Relaxed point defects in TbSc6CoI12 (R-3)

Each is one defect in a periodic cell, named by the atoms that it adds and removes. Nearby atoms may have rearranged, and its site needn't be the most stable one. Unless it was free, the lattice is the bulk crystal's, which may come from another functional.

Sc in place of one Co atom (Co2I36Sc19Tb3, charge +1, atomic moments summing to 0.9 μB), loosely relaxed in r2SCAN+rVV10:
60
Lattice="0 0 10.3755 7.4278 12.8653 0 -7.4278 12.8653 0" pbc="T T T"
Sc -1.481 7.223 0.291
Sc 1.899 7.96 0.291
Sc -0.423 10.524 0.288
I 4.02 9.578 1.643
I -2.882 11.566 1.627
I -1.153 4.58 1.658
I 2.883 5.561 1.675
I -4.057 7.585 1.667
Co -0.005 8.571 1.663
I 1.163 12.581 1.673
I -1.754 15.454 1.721
I 2.351 16.477 1.721
I -0.592 19.525 1.721
I 5.217 13.502 2.021
I -5.762 14.457 2.029
I 0.558 23.488 2.053
Sc 0.502 6.643 3.036
Sc -1.925 9.096 3.029
Sc 1.407 9.977 3.037
Tb 0.002 17.155 3.504
Sc 5.411 10.946 3.803
Sc -4.706 12.157 3.82
Sc -0.688 2.672 3.853
Sc 0.008 25.713 4.121
I -1.736 6.867 5.069
I 2.348 7.937 5.067
I -0.636 10.931 5.064
I 1.241 4.168 5.22
I -4.438 9.729 5.202
I 3.18 11.844 5.209
I 0.579 14.806 5.308
I 4.373 15.899 5.344
I -2.323 17.838 5.306
I 1.743 18.841 5.306
I -1.118 21.591 5.325
I -3.267 14.017 5.362
Sc 5.555 13.375 6.318
Sc -6.053 14.227 6.324
Sc 0.492 23.838 6.35
Tb -0.002 8.578 6.874
Sc -1.426 15.763 7.367
Sc 1.925 16.616 7.365
Sc -0.495 19.09 7.365
I -0.561 2.29 8.472
I 5.713 11.218 8.47
I -5.141 12.201 8.464
I 0.54 6.195 8.656
I -2.336 9.293 8.656
I 1.789 10.234 8.663
I -1.087 13.118 8.729
I 2.943 14.19 8.673
I -4.033 16.086 8.68
Co 0.003 17.158 8.718
I 4.043 18.227 8.734
I -2.949 20.119 8.726
I 1.091 21.194 8.658
Sc 0.514 15.21 10.052
Sc -1.94 17.687 10.056
Sc 1.432 18.574 10.056
Tb -7.419 12.849 10.318

Sc in place of one I atom (Co3I35Sc19Tb3, charge +2), relaxed in r2SCAN+rVV10:
60
Lattice="0 0 10.3755 7.4278 12.8653 0 -7.4278 12.8653 0" pbc="T T T"
Sc -0.467 10.573 0.346
Sc -1.415 7.237 0.375
Sc 1.97 8.061 0.391
I -4.044 7.564 1.617
I 1.196 12.648 1.609
I 2.913 5.608 1.747
Co 0.018 8.631 1.71
I -1.757 15.451 1.727
I 2.335 16.509 1.706
I -0.576 19.529 1.708
I 0.548 23.59 1.679
I -1.103 4.568 1.8
I 4.071 9.629 1.789
I -2.897 11.613 1.75
I 5.108 13.582 1.829
I -5.746 14.602 1.862
Sc -1.93 9.191 3.041
Sc 0.491 6.711 3.053
Sc 1.452 10.021 3.075
Tb -0.041 17.162 3.495
Sc 5.973 11.352 3.773
Sc -0.521 1.897 3.892
Sc -5.543 12.32 3.854
I -1.757 6.942 5.091
I 2.319 7.864 5.132
I -4.523 9.876 5.092
I -0.586 10.954 5.117
I 3.349 11.789 5.074
I 4.43 15.826 5.189
I -1.143 21.653 5.242
Co -0.012 25.62 5.206
I -3.488 13.928 5.291
I 0.564 14.787 5.283
I -2.368 17.785 5.308
I 1.733 18.822 5.274
I 0.822 3.951 5.602
Sc 5.512 13.092 6.531
Sc 0.529 23.621 6.569
Sc -6.054 14.131 6.704
Tb 0.012 8.608 6.9
Sc 1.881 16.602 7.288
Sc -0.513 19.071 7.334
Sc -1.451 15.718 7.354
Sc -1.383 3.18 7.617
I 3.48 14.389 8.617
I 4.174 18.209 8.597
I 1.179 21.112 8.582
I 0.568 6.189 8.733
I -2.31 9.285 8.681
I 1.806 10.245 8.679
I 5.756 11.077 8.659
I -5.129 12.142 8.664
I -0.983 13.125 8.681
I -4.039 16.047 8.711
Co 0.013 17.128 8.704
I -2.92 20.085 8.735
Tb -0.115 0.395 10.122
Sc 0.487 15.205 10.096
Sc -1.932 17.677 10.072
Sc 1.417 18.555 10.065

Sc in place of one I atom (Co3I35Sc19Tb3, charge -2), relaxed in r2SCAN+rVV10:
60
Lattice="0 0 10.3755 7.4278 12.8653 0 -7.4278 12.8653 0" pbc="T T T"
Sc -1.424 7.217 0.328
Sc 1.916 8.02 0.341
Sc -0.47 10.498 0.342
I -1.141 4.518 1.66
I 2.911 5.584 1.679
I -4.054 7.557 1.656
Co 0.005 8.57 1.707
I 1.138 12.593 1.658
I -1.773 15.435 1.703
I 2.367 16.5 1.711
I -0.615 19.553 1.715
I 0.536 23.59 1.66
I 4.037 9.622 1.766
I -2.903 11.558 1.758
I -5.707 14.595 1.775
I 5.071 13.583 1.885
Sc 0.479 6.635 3.043
Sc -1.911 9.128 3.067
Sc 1.435 9.941 3.08
Tb -0.006 17.143 3.483
Sc -0.466 1.895 3.832
Sc 6.043 11.448 3.776
Sc -5.49 12.34 3.783
I -1.753 6.888 5.095
I 2.333 7.855 5.109
I -4.477 9.878 5.074
I -0.562 10.903 5.13
I 3.399 11.8 5.108
I 1.101 3.996 5.157
Co -7.397 12.812 5.157
I -1.095 21.681 5.226
I -3.41 13.913 5.295
I 0.651 14.758 5.278
I -2.342 17.82 5.274
I 1.787 18.819 5.26
I 4.67 15.895 5.575
Sc 0.542 23.75 6.528
Sc 5.563 13.261 6.577
Sc -6.098 14.227 6.631
Tb 0.025 8.528 6.952
Sc -1.412 15.754 7.299
Sc 1.875 16.622 7.309
Sc -0.487 19.057 7.303
Sc -1.56 3.07 8.519
I 5.701 11.117 8.598
I -5.119 12.206 8.602
I -4.038 16.071 8.613
I 1.125 21.148 8.603
I 0.509 6.033 8.672
I -2.353 9.297 8.677
I 1.804 10.255 8.689
I -0.999 13.117 8.685
I 3.221 14.313 8.708
Co -0.014 17.145 8.692
I 4.023 18.325 8.68
I -2.965 20.086 8.696
Tb -0.194 0.479 10.032
Sc 0.486 15.241 10.072
Sc -1.929 17.67 10.05
Sc 1.348 18.555 10.088

Sc in place of one I atom (Co3I35Sc19Tb3, charge +1, atomic moments summing to 0.8 μB), loosely relaxed in r2SCAN+rVV10:
60
Lattice="0 0 10.3755 7.4278 12.8653 0 -7.4278 12.8653 0" pbc="T T T"
Sc -1.401 7.24 0.383
Sc 1.969 8.075 0.401
Sc -0.467 10.572 0.362
I -4.033 7.567 1.619
I 1.184 12.651 1.624
Co 0.018 8.637 1.727
I -1.744 15.46 1.714
I 2.339 16.514 1.701
I -0.563 19.523 1.696
I 0.552 23.574 1.677
I -1.102 4.585 1.806
I 2.915 5.611 1.751
I 4.064 9.627 1.794
I -2.894 11.613 1.753
I 5.114 13.582 1.804
I -5.741 14.6 1.834
Sc 0.491 6.715 3.066
Sc -1.932 9.19 3.062
Sc 1.456 10.031 3.09
Tb -0.029 17.165 3.484
Sc 6.01 11.407 3.793
Sc -5.524 12.319 3.835
Sc -0.513 1.872 3.896
I -1.753 6.939 5.109
I 2.325 7.862 5.14
I -4.506 9.872 5.085
I -0.587 10.959 5.131
I 3.344 11.763 5.073
I 4.411 15.783 5.211
I -1.134 21.656 5.24
Co -0.018 25.641 5.214
I -3.453 13.935 5.28
I 0.558 14.794 5.268
I -2.359 17.796 5.291
I 1.742 18.819 5.262
I 0.827 3.949 5.59
Sc 0.511 23.68 6.55
Sc 5.45 13.157 6.596
Sc -6.044 14.102 6.671
Tb 0.021 8.609 6.907
Sc -1.455 15.729 7.34
Sc 1.882 16.605 7.285
Sc -0.507 19.083 7.321
Sc -1.403 3.055 7.665
I 3.273 14.325 8.634
I 4.177 18.187 8.629
I 1.187 21.112 8.577
I 0.613 6.236 8.748
I -2.304 9.28 8.686
I 1.799 10.262 8.684
I 5.731 11.068 8.671
I -5.097 12.124 8.651
I -1.007 13.127 8.681
I -4.037 16.059 8.703
Co 0.01 17.135 8.686
I -2.913 20.096 8.731
Sc 1.426 18.552 10.04
Tb -0.099 0.367 10.095
Sc 0.508 15.207 10.061
Sc -1.925 17.68 10.052

Sc in place of one I atom (Co3I35Sc19Tb3, charge +3, atomic moments summing to 0.7 μB), relaxed in r2SCAN+rVV10:
60
Lattice="0 0 10.3755 7.4278 12.8653 0 -7.4278 12.8653 0" pbc="T T T"
Sc -1.196 7.139 0.264
Sc 2.052 8.019 0.34
Sc -0.411 10.521 0.324
I -1.766 15.397 1.632
I 2.35 16.536 1.648
I 0.678 23.379 1.634
I -1.152 4.618 1.743
I 3.012 5.566 1.65
Co 0.118 8.56 1.691
I -2.911 11.397 1.747
I 1.166 12.588 1.657
I -0.476 19.575 1.719
I 4.161 9.616 1.795
I 5.097 13.561 1.765
I -5.652 14.552 1.763
Sc 0.586 6.585 3.056
Sc -1.68 9.163 3.118
Sc 1.55 9.985 3.066
Tb -0.032 17.008 3.427
Sc 0.788 21.387 3.705
Sc -0.502 1.946 3.803
Sc 6.006 11.469 3.783
Sc -5.502 12.366 3.81
I 1.149 4.002 5.068
I -1.696 6.906 5.082
I 2.388 7.861 5.092
I -4.482 9.809 5.109
I -0.489 10.96 5.14
I 3.401 11.837 5.091
I 1.745 18.89 5.137
Co -0.001 0.007 5.165
I -3.363 13.807 5.219
I 0.647 14.741 5.225
I 4.502 15.887 5.226
I -2.323 17.775 5.213
I -1.357 21.682 5.489
Sc 5.467 13.432 6.508
Sc -5.977 14.284 6.51
Sc 0.445 23.868 6.595
Tb 0.083 8.567 6.907
Sc -1.424 15.657 7.239
Sc 1.959 16.537 7.301
Sc -0.545 19.035 7.296
I -0.595 2.445 8.507
I -4.05 16.048 8.513
I 0.718 6.173 8.634
I 5.665 11.23 8.611
I -5.092 12.174 8.564
I 2.943 14.147 8.593
Co -0.016 17.08 8.608
I 1.136 21.118 8.594
I -2.279 9.197 8.709
I 1.837 10.25 8.686
I -1.104 13.073 8.682
I 4.027 18.236 8.727
I -2.878 20.1 8.771
Sc -2.004 17.565 9.922
Sc 1.396 18.471 9.913
Sc 0.508 15.138 9.984
Tb -0.021 0.154 10.29

Co in place of one Tb atom (Co4I36Sc18Tb2, charge +2), relaxed in r2SCAN+rVV10:
60
Lattice="0 0 10.3755 7.4278 12.8653 0 -7.4278 12.8653 0" pbc="T T T"
Co 0.001 0.002 -0.001
Sc -1.505 7.156 0.318
Sc -0.504 10.564 0.321
Sc 1.883 8.031 0.385
I -5.827 14.408 1.596
I 2.862 5.581 1.68
I -4.058 7.579 1.672
Co -0.023 8.57 1.707
I 1.14 12.593 1.669
I 5.302 13.466 1.679
I -1.78 15.477 1.667
I 2.358 16.449 1.686
I -0.564 19.546 1.658
I 0.523 23.569 1.699
I -1.158 4.552 1.776
I 3.995 9.591 1.769
I -2.905 11.557 1.773
Sc 0.492 6.588 3.087
Sc -1.901 9.109 3.053
Sc 1.456 9.989 3.082
Tb -0.002 17.163 3.453
Sc -0.536 2.067 3.664
Sc -5.382 12.284 3.669
Sc 6.122 11.589 3.884
I 1.111 3.915 5.138
I -1.759 6.886 5.099
I 2.338 7.889 5.112
I -4.543 9.906 5.119
I -0.565 10.938 5.096
I 3.496 11.865 5.133
Co 0 0.001 5.185
I -3.497 13.865 5.239
I -1.115 21.817 5.234
I 0.562 14.792 5.272
I 4.541 15.823 5.252
I -2.337 17.843 5.26
I 1.755 18.844 5.273
Sc -6.124 14.144 6.488
Sc 5.38 13.446 6.701
Sc 0.534 23.665 6.706
Tb -0.001 8.568 6.919
Sc -1.457 15.743 7.291
Sc 1.898 16.621 7.319
Sc -0.495 19.144 7.287
I 2.904 14.175 8.599
I -3.997 16.142 8.604
I 1.155 21.18 8.596
I -0.53 2.161 8.672
I 0.561 6.185 8.716
I -2.363 9.283 8.688
I 1.775 10.254 8.705
I -5.304 12.264 8.692
I -1.142 13.138 8.702
Co 0.02 17.161 8.666
I 4.059 18.149 8.7
I -2.865 20.151 8.695
I 5.83 11.327 8.778
Sc -1.886 17.701 9.989
Sc 0.501 15.168 10.051
Sc 1.503 18.576 10.054

Co in place of one Tb atom (Co4I36Sc18Tb2, charge -2, atomic moments summing to 2 μB), relaxed in r2SCAN+rVV10:
60
Lattice="0 0 10.3755 7.4278 12.8653 0 -7.4278 12.8653 0" pbc="T T T"
Co -7.427 12.865 0.005
Sc -1.436 7.179 0.387
Sc 1.93 8.033 0.385
Sc -0.494 10.522 0.389
I 2.907 5.585 1.668
I -4.046 7.562 1.664
Co 0.001 8.578 1.739
I 1.139 12.593 1.666
I 5.22 13.522 1.715
I -5.765 14.459 1.721
I -1.775 15.463 1.664
I 2.344 16.459 1.666
I -0.57 19.535 1.661
I 0.543 23.485 1.721
I -1.132 4.584 1.762
I 4.022 9.595 1.768
I -2.896 11.55 1.76
Sc 0.487 6.619 3.087
Sc -1.939 9.134 3.089
Sc 1.449 9.982 3.088
Tb -0.002 17.155 3.435
Sc -0.489 1.895 3.779
Sc 6.027 11.496 3.772
Sc -5.551 12.337 3.778
I 1.102 4.026 5.095
I -1.763 6.898 5.133
I 2.331 7.893 5.131
I -4.497 9.891 5.095
I -0.575 10.941 5.134
I 3.385 11.81 5.094
Co 7.424 12.863 5.19
I 0.571 14.791 5.237
I -2.332 17.839 5.234
I 1.758 18.835 5.237
I -3.392 13.915 5.283
I 4.496 15.84 5.276
I -1.108 21.703 5.278
Sc 5.544 13.392 6.6
Sc -6.033 14.232 6.604
Sc 0.485 23.831 6.601
Tb 0.001 8.578 6.934
Sc -1.451 15.752 7.282
Sc 1.94 16.597 7.28
Sc -0.49 19.112 7.283
I 2.89 14.177 8.611
I -4.025 16.138 8.604
Co 0 17.154 8.631
I 1.131 21.146 8.605
I -0.542 2.242 8.659
I 0.573 6.199 8.707
I -2.345 9.272 8.706
I 1.773 10.269 8.708
I 5.757 11.272 8.655
I -5.222 12.218 8.662
I -1.138 13.139 8.704
I 4.045 18.174 8.703
I -2.907 20.147 8.702
Sc 0.492 15.21 9.983
Sc -1.931 17.699 9.986
Sc 1.437 18.552 9.983

Co in place of one Tb atom (Co4I36Sc18Tb2, charge -1, atomic moments summing to 2.5 μB), relaxed in r2SCAN+rVV10:
60
Lattice="0 0 10.3755 7.4278 12.8653 0 -7.4278 12.8653 0" pbc="T T T"
Co -0.001 0 0.002
Sc -1.439 7.18 0.378
Sc 1.928 8.03 0.377
Sc -0.496 10.527 0.381
I 2.904 5.585 1.67
I -4.045 7.564 1.668
Co -0.001 8.579 1.732
I 1.147 12.588 1.669
I 5.218 13.508 1.721
I -5.763 14.453 1.714
I -1.776 15.466 1.667
I 2.347 16.457 1.667
I -0.571 19.536 1.664
I 0.551 23.507 1.735
I -1.13 4.576 1.772
I 4.034 9.598 1.78
I -2.905 11.556 1.776
Sc 0.489 6.625 3.08
Sc -1.936 9.132 3.079
Sc 1.444 9.978 3.083
Tb 0.002 17.155 3.434
Sc -0.468 1.92 3.734
Sc 5.982 11.455 3.726
Sc -5.565 12.371 3.771
I 1.105 3.994 5.114
I -1.767 6.908 5.132
I 2.327 7.891 5.132
I -4.56 9.952 5.122
I -0.576 10.94 5.13
I 3.425 11.826 5.12
Co 7.426 12.865 5.188
I 0.572 14.79 5.24
I -2.33 17.841 5.239
I 1.768 18.824 5.241
I -3.428 13.904 5.254
I 4.558 15.781 5.252
I -1.107 21.739 5.264
Sc 5.561 13.36 6.606
Sc 0.465 23.811 6.643
Sc -5.985 14.275 6.65
Tb -0.004 8.578 6.935
Sc -1.446 15.754 7.288
Sc 1.934 16.6 7.292
Sc -0.491 19.108 7.291
I -0.553 2.224 8.64
I 2.902 14.174 8.593
I -4.035 16.132 8.592
Co -0.002 17.153 8.638
I 1.132 21.158 8.597
I 0.567 6.199 8.703
I -2.35 9.272 8.704
I 1.772 10.262 8.703
I 5.76 11.274 8.662
I -5.222 12.219 8.657
I -1.149 13.142 8.701
I 4.047 18.17 8.701
I -2.908 20.148 8.704
Sc 0.493 15.205 9.989
Sc -1.931 17.701 9.994
Sc 1.439 18.551 9.991

Co in place of one Sc atom (Co4I36Sc17Tb3, charge -1, atomic moments summing to 1.4 μB), loosely relaxed in r2SCAN+rVV10:
60
Lattice="0 0 10.3755 7.4278 12.8653 0 -7.4278 12.8653 0" pbc="T T T"
Tb 7.361 12.968 0.076
Sc -1.457 7.179 0.355
Sc 1.908 8.039 0.358
Sc -0.511 10.526 0.37
I 2.918 5.605 1.639
I -1.157 4.635 1.698
I -4.069 7.571 1.658
Co -0.014 8.582 1.716
I 1.107 12.589 1.682
I -1.758 15.472 1.662
I 2.346 16.48 1.675
I -0.591 19.517 1.662
I 4.024 9.603 1.763
I -2.923 11.563 1.782
I 5.069 13.55 1.832
I -5.66 14.598 1.795
I 0.578 23.415 1.824
Sc 0.468 6.607 3.052
Sc -1.941 9.116 3.071
Sc 1.425 9.969 3.072
Tb -0.001 17.15 3.456
Sc 5.956 11.487 3.84
Sc -5.515 12.391 3.86
Co 0.281 1.673 4.118
I 1.1 4.047 5.056
I -1.781 6.892 5.119
I 2.321 7.894 5.116
I -4.514 9.9 5.135
I -0.59 10.942 5.124
I 3.363 11.83 5.137
I 0.559 14.773 5.235
I -2.351 17.824 5.233
I 1.744 18.86 5.234
I -1.147 21.698 5.228
I -3.332 13.869 5.288
Co -0.035 25.541 5.301
I 4.379 15.882 5.361
Sc 5.498 13.432 6.457
Sc -5.984 14.319 6.464
Sc 0.503 23.67 6.647
Tb -0.02 8.571 6.894
Sc -1.431 15.747 7.282
Sc 1.972 16.583 7.261
Sc -0.494 19.086 7.273
I -0.586 2.377 8.521
I 5.655 11.238 8.588
I -5.143 12.218 8.623
I 2.89 14.168 8.649
I -4.039 16.136 8.578
Co 0.001 17.152 8.63
I 1.104 21.172 8.611
I 0.571 6.221 8.675
I -2.351 9.273 8.68
I 1.737 10.262 8.68
I -1.139 13.137 8.723
I 4.027 18.229 8.692
I -2.918 20.139 8.677
Sc 0.5 15.218 9.992
Sc -1.931 17.698 9.982
Sc 1.43 18.542 9.989

Co in place of one I atom (Co4I35Sc18Tb3, charge +2), loosely relaxed in r2SCAN+rVV10:
60
Lattice="0 0 10.3755 7.4278 12.8653 0 -7.4278 12.8653 0" pbc="T T T"
Tb 7.386 12.844 0.016
Sc -1.422 6.994 0.139
Sc 1.984 7.97 0.37
Sc -0.461 10.509 0.373
Co -2.341 9.056 1.066
I 2.292 16.5 1.646
I -0.603 19.497 1.636
I 2.812 5.568 1.707
Co -0.027 8.571 1.735
I -3.031 11.503 1.716
I 1.074 12.54 1.748
I -1.81 15.424 1.65
I -1.236 4.667 1.839
I 4.013 9.567 1.792
I 5.049 13.531 1.815
I -5.729 14.547 1.81
I 0.545 23.314 1.81
Sc 0.452 6.711 3.06
Sc 1.489 9.993 3.156
Sc -1.988 9.335 3.379
Tb -0.058 17.135 3.445
Sc 5.972 11.422 3.846
Sc -5.544 12.304 3.844
Sc -0.539 1.909 3.866
I 1.072 3.985 5.125
I -1.761 6.922 5.109
I 2.296 7.885 5.11
I -4.51 9.818 5.104
I 3.383 11.794 5.141
I -0.476 11.021 5.248
I -3.409 13.844 5.241
I 0.556 14.775 5.224
I -2.4 17.792 5.228
I 1.741 18.803 5.23
Co -0.019 25.692 5.212
I 4.476 15.82 5.276
I -1.139 21.673 5.254
Sc 5.49 13.374 6.57
Sc -6 14.254 6.57
Sc 0.464 23.743 6.577
Tb -0.007 8.586 6.956
Sc -1.486 15.687 7.25
Sc 1.886 16.553 7.249
Sc -0.543 19.06 7.238
I -0.618 2.346 8.601
I 0.66 6.187 8.616
I 5.647 11.143 8.598
I -5.125 12.141 8.593
I 2.878 14.153 8.607
I -4.082 16.056 8.579
Co -0.063 17.094 8.597
I 1.106 21.119 8.617
I -2.382 9.226 8.729
I -2.937 20.108 8.717
I 1.77 10.228 8.772
I -1.155 13.058 8.754
I 4.005 18.202 8.782
Sc 1.309 18.478 9.939
Sc 0.451 15.166 9.978
Sc -1.987 17.632 9.962

Co in place of one I atom (Co4I35Sc18Tb3, charge -2), relaxed in r2SCAN+rVV10:
60
Lattice="0 0 10.3755 7.4278 12.8653 0 -7.4278 12.8653 0" pbc="T T T"
Sc -1.437 7.174 0.412
Sc 1.923 8.024 0.407
Sc -0.488 10.516 0.403
I 2.916 5.597 1.702
I -4.054 7.58 1.668
I 1.132 12.6 1.673
I -1.745 15.467 1.683
I 2.325 16.488 1.695
I -0.567 19.506 1.662
I 0.536 23.542 1.734
I -1.14 4.583 1.79
Co 0 8.577 1.76
I 4.022 9.603 1.758
I -2.881 11.572 1.768
I 5.118 13.607 1.778
I -5.731 14.588 1.765
Sc 0.494 6.623 3.118
Sc -1.939 9.141 3.106
Sc 1.462 9.99 3.114
Tb -0.009 17.158 3.458
Sc 6.017 11.497 3.808
Sc -5.529 12.363 3.818
Sc -0.497 1.913 3.888
I -1.762 6.899 5.149
I -4.472 9.874 5.095
I 3.368 11.798 5.084
I 1.096 4.058 5.168
I 2.339 7.897 5.155
I -0.575 10.925 5.159
I 0.585 14.8 5.232
I -2.333 17.813 5.243
I 1.752 18.816 5.24
I -1.109 21.655 5.24
Co 0.014 25.672 5.159
I -3.392 13.951 5.283
I 4.505 15.866 5.357
Sc 0.507 23.766 6.536
Sc 5.637 13.433 6.741
Sc -6.137 14.229 6.739
Tb 0.004 8.554 6.932
Sc -1.454 15.723 7.286
Sc 1.949 16.578 7.285
Sc -0.491 19.08 7.283
Co -0.57 2.152 8.135
I 5.694 11.097 8.611
I -5.079 12.103 8.615
I -4.049 16.089 8.637
Co 0.003 17.128 8.636
I 1.143 21.124 8.585
I 0.558 6.174 8.714
I -2.322 9.233 8.718
I 1.754 10.236 8.707
I -1.094 13.118 8.693
I 2.969 14.197 8.665
I 4.074 18.129 8.739
I -2.934 20.088 8.69
Tb -0.139 0.528 9.868
Sc 0.51 15.194 9.994
Sc -1.927 17.667 9.99
Sc 1.438 18.531 9.986

Co in place of one I atom (Co4I35Sc18Tb3, charge +1, atomic moments summing to 1 μB), loosely relaxed in r2SCAN+rVV10:
60
Lattice="0 0 10.3755 7.4278 12.8653 0 -7.4278 12.8653 0" pbc="T T T"
Tb 7.387 12.843 0.018
Sc -1.38 7.015 0.211
Sc -0.474 10.554 0.342
Sc 1.909 7.992 0.387
Co -2.415 9.096 1.011
I -0.576 19.499 1.649
I 2.858 5.568 1.682
Co -0.045 8.556 1.735
I 1.096 12.582 1.735
I -1.789 15.446 1.665
I 2.306 16.519 1.662
I 3.995 9.574 1.793
I -3.011 11.562 1.753
I 5.059 13.518 1.807
I -5.738 14.541 1.796
I 0.552 23.339 1.798
I -1.238 4.591 1.851
Sc 0.459 6.635 3.094
Sc 1.418 9.959 3.113
Sc -1.936 9.26 3.329
Tb -0.047 17.136 3.451
Sc -5.54 12.306 3.842
Sc -0.539 1.907 3.865
Sc 5.97 11.43 3.854
I 1.084 3.986 5.137
I -1.776 6.882 5.149
I 2.309 7.88 5.119
I -4.522 9.823 5.086
I 3.372 11.796 5.14
I -0.5 11.021 5.233
Co 7.397 12.833 5.209
I -3.409 13.849 5.248
I 0.555 14.77 5.226
I -2.381 17.796 5.225
I 1.73 18.806 5.228
I 4.465 15.82 5.282
I -1.133 21.672 5.263
Sc 5.472 13.374 6.572
Sc -6.02 14.24 6.559
Sc 0.467 23.761 6.56
Tb -0.007 8.566 6.943
Sc -1.476 15.695 7.256
Sc 1.895 16.558 7.262
Sc -0.541 19.058 7.26
I -0.613 2.33 8.613
I 0.657 6.167 8.626
I 5.656 11.148 8.61
I -5.137 12.151 8.602
I 2.884 14.149 8.613
I -4.071 16.052 8.58
Co -0.052 17.098 8.608
I 1.112 21.126 8.631
I -2.387 9.234 8.678
I 1.772 10.224 8.726
I -1.158 13.07 8.732
I -2.94 20.1 8.711
I 4.006 18.206 8.784
Sc 1.33 18.486 9.948
Sc 0.458 15.171 9.985
Sc -1.981 17.641 9.968

Co in place of one I atom (Co4I35Sc18Tb3, charge -1, atomic moments summing to 1 μB), loosely relaxed in r2SCAN+rVV10:
60
Lattice="0 0 10.3755 7.4278 12.8653 0 -7.4278 12.8653 0" pbc="T T T"
Sc -1.46 7.176 0.417
Sc 1.915 8.013 0.407
Sc -0.503 10.513 0.397
I 2.891 5.576 1.73
I -4.062 7.562 1.714
I 1.119 12.594 1.669
I 5.201 13.615 1.75
I -5.798 14.554 1.744
I -1.747 15.469 1.704
I 2.328 16.468 1.736
I -0.59 19.504 1.712
I -1.156 4.575 1.849
Co -0.015 8.576 1.757
I 4.015 9.584 1.766
I -2.909 11.552 1.765
I 0.549 23.492 1.819
Sc 0.477 6.647 3.113
Sc -1.948 9.145 3.115
Sc 1.442 9.978 3.1
Tb -0.002 17.156 3.491
Sc 6.048 11.499 3.805
Sc -5.547 12.337 3.806
Sc -0.487 1.924 3.926
I 3.319 11.766 5.013
I -1.767 6.895 5.163
I 2.326 7.864 5.157
I -4.477 9.908 5.153
I -0.565 10.91 5.173
I -3.241 13.89 5.151
I 1.053 3.989 5.34
Co -7.421 12.86 5.262
I 0.64 14.807 5.271
I -2.324 17.811 5.281
I 1.76 18.822 5.28
I -1.133 21.704 5.305
I 4.592 15.865 5.499
Sc 5.367 13.21 6.605
Sc -5.772 14.174 6.598
Sc 0.506 23.787 6.592
Tb 0.007 8.537 6.96
Co -0.562 2.163 7.124
Sc -1.413 15.726 7.315
Sc 1.958 16.602 7.344
Sc -0.485 19.09 7.33
I -4.025 16.079 8.623
I 1.126 21.141 8.65
I -2.339 9.239 8.719
I 1.766 10.231 8.715
I 5.739 11.181 8.715
I -5.159 12.165 8.71
I -1.104 13.118 8.705
I 2.939 14.164 8.667
Co 0.012 17.136 8.683
I -2.931 20.092 8.731
I 0.551 6.164 8.756
I 4.066 18.141 8.802
Tb -0.226 0.88 9.521
Sc 0.504 15.188 10.038
Sc -1.921 17.666 10.028
Sc 1.434 18.544 10.049

I in place of one Tb atom (Co3I37Sc18Tb2, charge -2), relaxed in r2SCAN+rVV10:
60
Lattice="0 0 10.3755 7.4278 12.8653 0 -7.4278 12.8653 0" pbc="T T T"
Sc -1.388 7.148 0.445
Sc 1.943 8.081 0.433
Sc -0.536 10.491 0.448
I 2.954 5.612 1.644
I -1.073 4.533 1.728
I -4.026 7.493 1.667
I 4.026 9.637 1.727
I -2.929 11.541 1.737
I 1.1 12.608 1.668
I -1.755 15.459 1.713
I 2.333 16.458 1.696
I -0.59 19.513 1.71
Co 0.015 8.573 1.798
I 5.236 13.551 2.03
I -5.681 14.464 1.964
I 0.538 23.484 2.025
Sc 0.541 6.606 3.13
Sc -1.951 9.106 3.144
Sc 1.472 10.005 3.127
Tb 0.004 17.15 3.47
Sc -0.456 2.047 3.84
Sc -5.398 12.274 3.847
Sc 6.138 11.628 4.065
I 1.281 4.136 4.915
I -4.364 9.747 4.933
I 3.35 11.912 5.008
I 4.299 15.742 5.14
I -1.716 6.811 5.161
I 2.398 7.96 5.173
I -0.581 10.954 5.16
I -3.461 14.055 5.218
I -0.902 21.73 5.246
I 0.515 14.789 5.272
I -2.306 17.877 5.256
I 1.755 18.812 5.268
Co -7.42 12.875 5.363
Sc -6.117 14.04 6.786
Tb 0 8.56 6.898
Sc 5.454 13.497 6.957
Sc 0.319 23.778 7.112
Sc -1.481 15.755 7.318
Sc 1.925 16.59 7.305
Sc -0.49 19.107 7.325
I -0.689 3.103 7.869
I -4.516 11.842 8.026
I 5.029 10.74 8.09
I -1.065 13.166 8.691
I 2.978 14.206 8.704
I -4.063 16.014 8.684
Co -0.015 17.144 8.67
I 3.946 18.243 8.69
I -2.944 20.015 8.676
I 1.046 21.208 8.73
I 0.671 6.302 8.758
I -2.293 9.117 8.754
I 1.592 10.291 8.757
I 7.345 12.94 9.276
Sc 0.486 15.211 10.031
Sc -1.959 17.66 10.032
Sc 1.408 18.54 10.046
